Relaxed surfaces of Co3MgC (Pm-3m)

Miller indices refer to the conventional cell with roughly a = 3.8 Å. A slab's termination, or an adsorbate's site, needn't be the most stable one. Unless it was free, the lattice is the bulk crystal's, which may come from another functional.

A (100) slab (4 C, 12 Co and 4 Mg atoms), relaxed in r2SCAN with the first 10 atoms held:
20
Lattice="3.7932 0 0 0 3.7932 0 0 0 27.3227" pbc="T T F"
Mg 0 0 10.875
Co 1.897 1.897 10.875
Co 1.897 0 12.733
Co 0 1.897 12.733
C 1.897 1.897 12.733
Mg 0 0 14.59
Co 1.897 1.897 14.59
Co 1.897 0 16.448
Co 0 1.897 16.448
C 1.897 1.897 16.448
Mg 0 0 7.003
Co 1.897 1.897 7.219
Co 1.897 0 9.018
Co 0 1.897 9.018
C 1.897 1.897 9.008
Mg 0 0 18.291
Co 1.897 1.897 18.32
Co 1.897 0 20.08
Co 0 1.897 20.08
C 1.897 1.897 20.224

A (111) slab (10 C, 30 Co and 10 Mg atoms, net moment 0.2 μB), relaxed in r2SCAN:
50
Lattice="5.3644 0 0 0 9.1642 0 0 0 25.1932" pbc="T T F"
C 0 6.093 7.381
Mg 2.682 7.584 7.927
Mg 0 3.064 8.035
Co 2.682 2.82 8.246
Co 1.436 0.77 8.316
Co 3.928 0.77 8.316
Co 1.369 5.345 8.275
Co 3.995 5.345 8.275
Co 0 7.55 8.356
C 2.682 4.361 9.243
C 0 0.033 9.285
Co 0 1.459 10.449
Co 1.336 3.725 10.422
Co 4.028 3.725 10.422
Mg 0 5.99 10.437
Co 2.682 5.967 10.371
Co 1.357 8.32 10.37
Co 4.008 8.32 10.37
Mg 2.682 1.45 10.527
C 2.682 7.486 11.446
C 0 2.978 11.54
Co 1.328 2.152 12.634
Co 4.036 2.152 12.634
Mg 2.682 4.446 12.596
Co 0 4.454 12.622
Co 1.334 6.733 12.56
Co 4.03 6.733 12.56
Mg 0 9.031 12.592
Co 2.682 9.017 12.589
C 2.682 1.372 13.732
C 0 5.994 13.701
Co 0 7.514 14.736
Mg 2.682 7.455 14.67
Co 1.349 0.585 14.827
Co 4.016 0.585 14.827
Mg 0 2.9 14.769
Co 2.682 2.919 14.814
Co 1.329 5.163 14.756
Co 4.036 5.163 14.756
C 2.682 4.54 15.913
C 0 8.908 15.957
Co 0 1.376 16.861
Co 1.382 3.565 16.911
Co 3.982 3.565 16.911
Co 2.682 6.082 16.922
Co 1.433 8.144 16.884
Co 3.932 8.144 16.884
Mg 2.682 1.318 17.236
Mg 0 5.847 17.153
C 0 2.854 17.803

A (110) slab (8 C, 24 Co and 8 Mg atoms), relaxed in r2SCAN:
40
Lattice="5.3644 0 0 0 7.4301 0 0 0 25.0487" pbc="T T F"
Co 1.467 1.858 7.278
Co 3.898 1.858 7.278
C 0 1.858 8.397
Mg 2.682 3.886 8.398
Mg 2.682 7.259 8.398
C 0 5.573 8.55
Co 0 3.735 8.656
Co 0 7.41 8.656
Co 1.349 1.858 9.811
Co 4.015 1.858 9.811
Co 1.349 5.573 9.858
Co 4.016 5.573 9.858
C 2.682 1.858 11.144
Co 2.682 3.727 11.144
Co 2.682 7.418 11.144
Mg 0 0.014 11.226
Mg 0 3.701 11.226
C 2.682 5.573 11.228
Co 1.359 1.858 12.519
Co 4.005 1.858 12.519
Co 1.323 5.573 12.529
Co 4.042 5.573 12.529
C 0 1.858 13.82
Mg 2.682 3.729 13.823
Mg 2.682 7.416 13.823
Co 0 0.012 13.905
Co 0 3.703 13.905
C 0 5.573 13.905
Co 1.334 1.858 15.19
Co 4.031 1.858 15.19
Co 1.333 5.573 15.237
Co 4.032 5.573 15.237
Co 2.682 0.02 16.393
Co 2.682 3.695 16.393
C 2.682 1.858 16.499
Mg 0 0.171 16.651
Mg 0 3.544 16.651
C 2.682 5.573 16.652
Co 1.215 5.573 17.771
Co 4.149 5.573 17.771

A (210) slab (8 C, 24 Co and 8 Mg atoms, net moment 3.8 μB), relaxed in r2SCAN with the first 13 atoms held:
40
Lattice="3.7932 0 0 0 8.3424 0 0 0 27.8336" pbc="T T F"
Co 1.897 3.239 12.228
Co 0 7.41 12.228
C 1.897 7.41 12.228
Co 1.897 0.722 13.072
Mg 0 4.893 13.072
Co 0 2.376 13.917
C 1.897 2.376 13.917
Co 1.897 6.547 13.917
Co 1.897 4.031 14.761
Mg 0 8.202 14.761
Co 1.897 1.514 15.606
Co 0 5.685 15.606
C 1.897 5.685 15.606
C 1.897 5.867 7.225
Co 0 5.863 7.367
Mg 0 3.223 8.047
Co 1.897 7.447 8.115
C 1.897 0.844 8.752
Co 1.897 4.905 8.813
Co 0 0.692 8.853
Co 1.897 2.406 9.691
Mg 0 6.588 9.781
Co 0 4.071 10.533
C 1.897 4.077 10.543
Co 1.897 8.292 10.533
Mg 0 1.576 11.383
Co 1.897 5.732 11.395
Co 1.897 7.353 16.425
Mg 0 3.205 16.46
Co 0 0.717 17.311
C 1.897 0.675 17.31
Co 1.897 4.845 17.334
Mg 0 6.539 18.126
Co 1.897 2.342 18.155
Co 1.897 8.171 18.953
Co 0 3.894 19.073
C 1.897 4.025 19.095
Co 1.897 5.803 19.702
Mg 0 1.13 20.032
Co 1.897 2.846 20.526

A (100) slab (16 C, 48 Co and 16 Mg atoms, net moment 0.1 μB), relaxed in r2SCAN:
80
Lattice="3.7932 0 0 0 15.1727 0 0 0 29.1803" pbc="T T F"
Mg 0 0.225 6.914
Mg 0 3.719 7.141
Co 1.897 1.911 7.239
Co 1.897 13.616 7.201
C 1.897 5.705 8.93
C 1.897 9.398 8.931
C 1.897 1.912 9.008
Co 1.897 3.851 9.011
C 1.897 13.162 8.988
Co 0 13.302 8.971
Co 1.897 15.171 9.005
Co 0 1.905 9.064
Co 0 5.691 9.095
Co 1.897 7.55 9.108
Co 0 9.401 9.08
Co 1.897 11.273 9.071
Co 1.897 9.465 10.849
Co 1.897 1.908 10.877
Mg 0 3.788 10.873
Co 1.897 5.68 10.864
Mg 0 7.568 10.904
Mg 0 11.371 10.862
Co 1.897 13.263 10.851
Mg 0 15.168 10.869
Co 0 1.892 12.735
C 1.897 1.889 12.723
Co 1.897 3.788 12.748
Co 0 5.675 12.75
C 1.897 5.683 12.73
Co 1.897 7.576 12.743
Co 0 9.479 12.735
C 1.897 9.471 12.701
Co 1.897 11.367 12.726
Co 0 13.265 12.701
C 1.897 13.263 12.729
Co 1.897 15.163 12.729
Co 1.897 1.888 14.587
Mg 0 3.784 14.598
Co 1.897 5.682 14.603
Mg 0 7.58 14.595
Co 1.897 9.472 14.577
Mg 0 11.369 14.584
Co 1.897 13.272 14.594
Mg 0 15.165 14.585
Co 0 1.895 16.448
Co 0 5.684 16.437
Co 1.897 7.573 16.448
C 1.897 9.472 16.438
Co 1.897 11.375 16.439
Co 0 13.26 16.437
Co 1.897 15.161 16.437
C 1.897 1.885 16.46
Co 1.897 3.787 16.452
C 1.897 5.681 16.467
Co 0 9.474 16.469
C 1.897 13.267 16.478
Co 1.897 1.885 18.326
Mg 0 3.798 18.31
Co 1.897 5.676 18.33
Mg 0 7.565 18.308
Co 1.897 9.488 18.295
Mg 0 11.377 18.314
Co 1.897 13.277 18.332
Mg 0 15.161 18.278
Co 0 1.826 20.091
Co 1.897 3.692 20.097
Co 0 9.48 20.105
C 1.897 9.495 20.15
Co 0 13.301 20.097
Co 1.897 15.146 20.076
C 1.897 1.82 20.241
C 1.897 5.573 20.2
Co 0 5.7 20.239
Co 1.897 7.575 20.17
Co 1.897 11.444 20.178
C 1.897 13.304 20.273
Co 1.897 9.489 21.925
Co 1.897 6.016 21.989
Mg 0 11.297 22.042
Mg 0 7.802 22.26
